Relaxed surfaces of Sc3TiPd4 (P4/mmm)

Miller indices refer to the conventional cell with roughly a = 3.2 Å, c = 13.0 Å. A slab's termination, or an adsorbate's site, needn't be the most stable one. Unless it was free, the lattice is the bulk crystal's, which may come from another functional.

A (110) slab (40 Pd, 30 Sc and 10 Ti atoms), relaxed in r2SCAN:
80
Lattice="4.6206 0 0 0 26.0592 0 0 0 24.1412" pbc="T T F"
Sc 0 0 7.441
Sc 0 3.326 7.381
Sc 0 9.703 7.381
Sc 0 13.03 7.441
Sc 0 16.356 7.381
Sc 0 22.733 7.381
Ti 0 6.515 7.486
Ti 0 19.544 7.486
Pd 2.31 1.669 7.676
Pd 2.31 5.036 7.705
Pd 2.31 7.994 7.705
Pd 2.31 11.36 7.676
Pd 2.31 14.699 7.676
Pd 2.31 18.066 7.705
Pd 2.31 21.023 7.705
Pd 2.31 24.39 7.676
Pd 0 1.693 9.739
Pd 0 5.047 9.678
Pd 0 7.982 9.678
Pd 0 11.337 9.739
Pd 0 14.722 9.739
Pd 0 18.077 9.678
Pd 0 21.012 9.678
Pd 0 24.366 9.739
Sc 2.31 0 9.781
Sc 2.31 3.312 9.765
Ti 2.31 6.515 9.8
Sc 2.31 9.717 9.765
Sc 2.31 13.03 9.781
Sc 2.31 16.342 9.765
Ti 2.31 19.544 9.8
Sc 2.31 22.747 9.765
Sc 0 0 12.071
Pd 2.31 1.692 12.071
Sc 0 3.359 12.071
Pd 2.31 5.076 12.071
Ti 0 6.515 12.071
Pd 2.31 7.954 12.071
Sc 0 9.67 12.071
Pd 2.31 11.337 12.071
Sc 0 13.03 12.071
Pd 2.31 14.722 12.071
Sc 0 16.389 12.071
Pd 2.31 18.105 12.071
Ti 0 19.544 12.071
Pd 2.31 20.983 12.071
Sc 0 22.7 12.071
Pd 2.31 24.367 12.071
Ti 2.31 6.515 14.341
Ti 2.31 19.544 14.341
Sc 2.31 0 14.361
Pd 0 1.693 14.402
Sc 2.31 3.312 14.376
Sc 2.31 9.717 14.376
Pd 0 11.337 14.402
Sc 2.31 13.03 14.361
Pd 0 14.722 14.402
Sc 2.31 16.342 14.376
Sc 2.31 22.747 14.376
Pd 0 24.366 14.402
Pd 0 5.047 14.463
Pd 0 7.982 14.463
Pd 0 18.077 14.463
Pd 0 21.012 14.463
Pd 2.31 5.036 16.437
Pd 2.31 7.994 16.437
Pd 2.31 18.066 16.437
Pd 2.31 21.023 16.437
Pd 2.31 1.669 16.466
Pd 2.31 11.36 16.466
Pd 2.31 14.699 16.466
Pd 2.31 24.39 16.466
Sc 0 0 16.7
Ti 0 6.515 16.655
Sc 0 13.03 16.7
Ti 0 19.544 16.655
Sc 0 3.326 16.76
Sc 0 9.703 16.76
Sc 0 16.356 16.76
Sc 0 22.733 16.76

A (104) slab (40 Pd, 30 Sc and 10 Ti atoms), relaxed in r2SCAN:
80
Lattice="6.5345 0 0 3.2672 18.4545 0 0 0 24.388" pbc="T T F"
Ti 3.267 2.304 7.505
Ti 6.534 2.304 7.505
Sc 3.267 6.937 7.535
Sc 6.534 6.937 7.535
Sc 3.267 16.139 7.521
Sc 6.534 16.139 7.521
Pd 1.634 0.057 7.746
Pd 4.901 0.057 7.746
Pd 1.634 4.539 7.719
Pd 4.901 4.539 7.719
Sc 3.267 11.658 7.675
Sc 6.534 11.658 7.675
Pd 4.901 9.285 7.82
Pd 8.168 9.285 7.82
Pd 4.901 13.917 7.977
Pd 8.168 13.917 7.977
Pd 1.634 2.184 9.649
Pd 4.901 2.184 9.649
Ti 0 0 9.754
Ti 3.267 0 9.754
Sc 3.267 4.569 9.827
Sc 6.534 4.569 9.827
Pd 1.634 6.877 9.804
Pd 4.901 6.877 9.804
Pd 4.901 16.371 9.805
Pd 8.168 16.371 9.805
Sc 3.267 9.248 9.928
Sc 6.534 9.248 9.928
Pd 4.901 11.624 9.981
Pd 8.168 11.624 9.981
Sc 3.267 13.998 10.138
Sc 6.534 13.998 10.138
Pd 4.901 18.452 11.837
Pd 8.168 18.452 11.837
Sc 3.267 2.259 12.082
Sc 6.534 2.259 12.082
Pd 1.634 4.59 12.153
Pd 4.901 4.59 12.153
Sc 3.267 6.886 12.194
Sc 6.534 6.886 12.194
Pd 1.634 9.181 12.235
Pd 4.901 9.181 12.235
Ti 3.267 16.113 12.194
Ti 6.534 16.113 12.194
Sc 3.267 11.512 12.306
Sc 6.534 11.512 12.306
Pd 4.901 13.774 12.551
Pd 8.168 13.774 12.551
Sc 3.267 18.228 14.25
Sc 6.534 18.228 14.25
Pd 1.634 2.147 14.407
Pd 4.901 2.147 14.407
Sc 3.267 4.523 14.46
Sc 6.534 4.523 14.46
Pd 1.634 6.894 14.584
Pd 4.901 6.894 14.584
Sc 3.267 9.202 14.561
Sc 6.534 9.202 14.561
Ti 3.267 13.771 14.634
Ti 6.534 13.771 14.634
Pd 4.901 15.855 14.583
Pd 8.168 15.855 14.583
Pd 4.901 11.587 14.739
Pd 8.168 11.587 14.739
Pd 4.901 18.309 16.411
Pd 8.168 18.309 16.411
Pd 1.634 4.486 16.568
Pd 4.901 4.486 16.568
Pd 4.901 13.714 16.642
Pd 8.168 13.714 16.642
Sc 3.267 2.114 16.714
Sc 6.534 2.114 16.714
Pd 4.901 9.232 16.669
Pd 8.168 9.232 16.669
Sc 3.267 6.834 16.853
Sc 6.534 6.834 16.853
Ti 3.267 11.468 16.883
Ti 6.534 11.468 16.883
Sc 3.267 16.086 16.867
Sc 6.534 16.086 16.867

A (103) slab (32 Pd, 24 Sc and 8 Ti atoms), relaxed in r2SCAN with the first 26 atoms held:
64
Lattice="6.5345 0 0 0 16.3047 0 0 0 24.9067" pbc="T T F"
Pd 1.634 15.446 10.498
Pd 4.901 15.446 10.498
Sc 0 13.066 10.752
Sc 3.267 13.066 10.752
Pd 1.634 10.777 11.074
Pd 4.901 10.777 11.074
Sc 0 8.448 11.366
Sc 3.267 8.448 11.366
Pd 1.634 6.12 11.659
Pd 4.901 6.12 11.659
Sc 0 3.83 11.981
Sc 3.267 3.83 11.981
Pd 1.634 1.45 12.235
Pd 4.901 1.45 12.235
Ti 0 15.618 12.672
Ti 3.267 15.618 12.672
Pd 1.634 13.482 13.109
Pd 4.901 13.482 13.109
Sc 0 11.102 13.363
Sc 3.267 11.102 13.363
Pd 1.634 8.812 13.685
Pd 4.901 8.812 13.685
Sc 0 6.484 13.977
Sc 3.267 6.484 13.977
Pd 1.634 4.156 14.27
Pd 4.901 4.156 14.27
Ti 0 2.784 7.874
Ti 3.267 2.784 7.874
Pd 1.634 0.752 8.088
Pd 4.901 0.752 8.088
Sc 0 14.899 8.056
Sc 3.267 14.899 8.056
Sc 0 10.46 8.72
Sc 3.267 10.46 8.72
Pd 1.634 12.725 8.672
Pd 4.901 12.725 8.672
Sc 0 5.955 9.263
Sc 3.267 5.955 9.263
Pd 1.634 8.254 9.268
Pd 4.901 8.254 9.268
Pd 1.634 3.794 9.65
Pd 4.901 3.794 9.65
Ti 0 1.306 10.08
Ti 3.267 1.306 10.08
Sc 0 1.867 14.544
Sc 3.267 1.867 14.544
Pd 1.634 15.793 14.81
Pd 4.901 15.793 14.81
Ti 0 13.629 15.315
Ti 3.267 13.629 15.315
Pd 1.634 11.426 15.483
Pd 4.901 11.426 15.483
Sc 0 9.103 15.991
Sc 3.267 9.103 15.991
Pd 1.634 6.766 16.067
Pd 4.901 6.766 16.067
Pd 1.634 2.16 16.634
Pd 4.901 2.16 16.634
Sc 0 4.471 16.596
Sc 3.267 4.471 16.596
Pd 1.634 13.996 17.249
Pd 4.901 13.996 17.249
Sc 0 16.243 17.166
Sc 3.267 16.243 17.166

A (111) slab (48 Pd, 36 Sc and 12 Ti atoms), relaxed in r2SCAN:
96
Lattice="4.6206 0 0 0 26.4657 0 0 0 28.5489" pbc="T T F"
Sc 2.31 25.997 7.703
Sc 2.31 2.796 7.978
Pd 2.31 14.764 8.031
Pd 0 1.101 8.051
Sc 0 16.173 8.061
Pd 0 4.425 8.582
Ti 2.31 5.916 8.567
Pd 2.31 17.84 8.632
Ti 0 19.33 8.651
Pd 0 7.336 9.015
Sc 2.31 9.098 8.954
Sc 0 22.484 9.074
Pd 2.31 20.757 9.157
Pd 0 10.683 9.521
Sc 2.31 12.426 9.49
Pd 2.31 24.048 9.622
Pd 0 14.03 9.937
Sc 0 25.647 9.908
Pd 2.31 0.875 10.061
Sc 0 2.445 10.37
Sc 2.31 15.715 10.356
Pd 2.31 4.189 10.544
Pd 0 17.497 10.567
Ti 0 5.593 10.9
Pd 2.31 7.088 10.917
Ti 2.31 18.895 10.936
Pd 0 20.361 11.09
Sc 0 8.737 11.322
Pd 2.31 10.328 11.544
Sc 2.31 22.01 11.512
Pd 0 23.536 11.756
Sc 0 11.986 11.864
Pd 2.31 13.522 12.121
Sc 2.31 25.27 12.122
Pd 0 0.491 12.44
Sc 0 15.25 12.472
Sc 2.31 2.084 12.643
Pd 0 3.734 12.967
Pd 2.31 17.104 12.959
Ti 2.31 5.214 13.078
Ti 0 18.479 13.103
Pd 0 6.562 13.442
Sc 2.31 8.313 13.564
Pd 2.31 19.916 13.583
Sc 0 21.615 13.818
Pd 0 9.942 13.893
Pd 2.31 23.214 14.068
Sc 2.31 11.586 14.164
Sc 0 24.886 14.385
Pd 0 13.258 14.481
Pd 2.31 0.065 14.656
Sc 2.31 14.857 14.73
Sc 0 1.694 14.986
Pd 0 16.557 14.966
Pd 2.31 3.444 15.107
Ti 2.31 17.993 15.446
Ti 0 4.793 15.471
Pd 2.31 6.272 15.582
Pd 0 19.369 15.591
Sc 0 7.922 15.906
Pd 2.31 9.516 16.109
Sc 2.31 21.222 16.077
Sc 0 11.203 16.427
Pd 0 22.95 16.428
Sc 2.31 24.486 16.684
Pd 2.31 12.936 16.793
Sc 0 14.462 17.037
Pd 0 26.145 17.005
Sc 2.31 1.269 17.227
Pd 2.31 16.111 17.459
Pd 0 2.918 17.633
Ti 2.31 4.413 17.65
Ti 0 17.577 17.613
Pd 0 5.817 18.006
Pd 2.31 18.975 17.983
Sc 2.31 7.562 18.179
Sc 0 20.757 18.193
Pd 0 9.132 18.488
Sc 2.31 10.825 18.642
Pd 2.31 22.442 18.612
Pd 0 12.424 18.927
Pd 2.31 25.789 19.027
Sc 0 24.046 19.058
Pd 0 15.715 19.392
Pd 2.31 2.671 19.534
Sc 2.31 13.988 19.475
Sc 0 0.908 19.595
Ti 2.31 17.141 19.898
Pd 0 18.632 19.917
Ti 0 4.09 19.983
Pd 2.31 5.582 19.967
Pd 2.31 8.906 20.498
Sc 2.31 20.298 20.489
Pd 0 21.708 20.517
Sc 0 7.211 20.571
Sc 0 10.475 20.846
